Relaxed crystal structures

Pr2MgGeO6 (R-3), relaxed in HSE06:
{"group": "R-3", "cell": {"a": 5.502, "c": 13.16}, "sites": [["Pr", "6c", 0, 0, 0.2514], ["Mg", "3a", 0, 0, 0], ["Ge", "3b", 0, 0, 0.5], ["O", "18f", 0.0161, 0.443, 0.2481]]}

Pr2MgGeO6 (P21/c), relaxed in HSE06:
{"group": "P2_1/n", "cell": {"a": 5.458, "b": 5.5, "c": 7.734, "beta": 89.8}, "sites": [["Pr", "4e", 0.491, 0.0371, 0.25], ["Mg", "2a", 0, 0, 0], ["Ge", "2d", 0, 0, 0.5], ["O", "4e", 0.5741, 0.4844, 0.2391], ["O", "4e", 0.2293, 0.2923, 0.039], ["O", "4e", 0.2065, 0.2728, 0.459]]}
